Relaxed crystal structures

Pt2BeSi3 (P-4m2), relaxed in r2SCAN:
{"group": "P-4m2", "cell": {"a": 3.99, "c": 5.663}, "sites": [["Be", "1a", 0, 0, 0], ["Si", "1b", 0.5, 0.5, 0], ["Si", "1c", 0.5, 0.5, 0.5], ["Si", "1d", 0, 0, 0.5], ["Pt", "2g", 0, 0.5, 0.2522]]}

Pt2Be2Si (P-3m1), relaxed in PBEsol:
{"group": "P-3m1", "cell": {"a": 3.946, "c": 4.977}, "sites": [["Pt", "2d", "1/3", "2/3", 0.172], ["Be", "2d", "1/3", "2/3", 0.6235], ["Si", "1a", 0, 0, 0]]}

Pt2Be2Si (P3m1), relaxed in r2SCAN:
{"group": "P3m1", "cell": {"a": 3.878, "c": 5.046}, "sites": [["Pt", "1a", 0, 0, 0], ["Pt", "1b", "1/3", "2/3", 0.3467], ["Be", "1a", 0, 0, 0.5372], ["Be", "1c", "2/3", "1/3", 0.2623], ["Si", "1b", "1/3", "2/3", 0.8123]]}

Pt4SiH2 (P4/mmm), relaxed in PBEsol:
{"group": "P4/mmm", "cell": {"a": 3.894, "c": 6.188}, "sites": [["Pt", "4i", 0, 0.5, 0.2275], ["Si", "1a", 0, 0, 0], ["H", "2e", 0, 0.5, 0.5]]}

Pt4SiH2 (P4/mmm), relaxed in r2SCAN:
{"group": "P4/mmm", "cell": {"a": 3.917, "c": 5.612}, "sites": [["Pt", "4i", 0, 0.5, 0.2594], ["Si", "1a", 0, 0, 0], ["H", "2h", 0.5, 0.5, 0.2774]]}

Pt4SiH2 (I4/mmm), relaxed in r2SCAN:
{"group": "I4/mmm", "cell": {"a": 3.921, "c": 11.2}, "sites": [["Pt", "8g", 0, 0.5, 0.1296], ["Si", "2a", 0, 0, 0], ["H", "4e", 0, 0, 0.3607]]}

Pt3SiH3 (P-3m1), relaxed in PBEsol:
{"group": "P-3m1", "cell": {"a": 4.024, "c": 5.043}, "sites": [["Pt", "1b", 0, 0, 0.5], ["Pt", "2d", "1/3", "2/3", 0.1714], ["Si", "1a", 0, 0, 0], ["H", "3f", 0.5, 0, 0.5]]}

Pt4SiH2 (Cmmm), relaxed in PBEsol:
{"group": "Cmmm", "cell": {"a": 3.927, "b": 10.548, "c": 3.928}, "sites": [["Si", "2a", 0, 0, 0], ["Pt", "4i", 0, 0.3589, 0], ["Pt", "4j", 0, 0.1384, 0.5], ["H", "4j", 0, 0.3613, 0.5]]}

Pt5SiH2 (P4/mmm), relaxed in r2SCAN:
{"group": "P4/mmm", "cell": {"a": 3.883, "c": 6.988}, "sites": [["Pt", "1a", 0, 0, 0], ["Pt", "4i", 0, 0.5, 0.28], ["Si", "1b", 0, 0, 0.5], ["H", "2h", 0.5, 0.5, 0.2608]]}

Pt4SiH2 (I4/mmm), relaxed in r2SCAN:
{"group": "I4/mmm", "cell": {"a": 5.562, "c": 5.663}, "sites": [["Pt", "8f", 0.25, 0.25, 0.25], ["Si", "2a", 0, 0, 0], ["H", "4d", 0, 0.5, 0.25]]}
